Computed properties of PdPbI6 (R-3m)

This crystal was derived from PdPbCl6 (R-3m; itself a constructed crystal) by replacing Cl by I.

Structure relaxed by r2SCAN+rVV10 in the program VASP. Also run on that structure: the hybrid HSE06 (VASP) and LDA (GPAW). Relaxed separately: rev-vdW-DF2 (Quantum ESPRESSO).

Computing times, on virtual CPUs of a shared Intel Xeon server
Method | k-points | One run
r2SCAN+rVV10 (VASP) | 7×7×7 | not given
rev-vdW-DF2 (Quantum ESPRESSO) | 7×7×7 | 1.8 min on 8 CPUs
LDA (GPAW) | 7×7×7 | not given
r2SCAN+rVV10 (VASP, second run) | 7×7×7 | not given
HSE06 (VASP) | 6×6×6 | not given
HSEsol (VASP) | 4×4×4 | not given
One run is the wall time to compute the 8-atom cell from scratch, at fixed geometry with those k-points, plus any analysis of its bands, orbitals and charges, which differs between methods. HSE06 (VASP) takes its exact exchange from every second k-point along each axis.

A machine-learned potential finds that this structure, once disturbed, distorts and gains at least 19 meV per atom. The formation energy's elemental references include the I2 molecule. HSE06 tends to make a metal's bands too wide and its moments too large, so a GGA is often nearer to measurement. The density of states is a broadened average over interpolated bands, and can be 20% or more from the value at the Fermi level itself.

data_PdPbI6
_symmetry_space_group_name_H-M 'R-3m'
_symmetry_Int_Tables_number 166
_cell_length_a 12.054
_cell_length_b 12.054
_cell_length_c 7.755
_cell_angle_alpha 90
_cell_angle_beta 90
_cell_angle_gamma 120
loop_
_atom_site_label
_atom_site_fract_x
_atom_site_fract_y
_atom_site_fract_z
I1 0.2154 0.1077 0.3021
Pd1 0 0 0.5
Pb1 0 0 0

Property | Method and value
Formation energy (eV/atom) | r2SCAN+rVV10 gives −0.601, rev-vdW-DF2 gives −0.590
Volume per atom (Å³) | r2SCAN+rVV10 gives 40.66, rev-vdW-DF2 gives 40.83
Density of states at E_F (states/eV per atom) | r2SCAN+rVV10 gives 0.32, HSE06 gives 0.16, rev-vdW-DF2 gives 0.41, LDA gives 0.44

It has no band gap in r2SCAN+rVV10, and the states at the Fermi level are mainly I p. It has none in HSE06 either. Local-orbital LDA in the program SIESTA disagrees on the formation energy, giving −0.867 eV/atom. BEEF-vdW in the program VASP disagrees on the volume per atom, giving 44.87 Å³.

At 0 K, local-orbital LDA in the program SIESTA finds it unstable, with imaginary vibration at the zone centre (down to 48i cm⁻¹).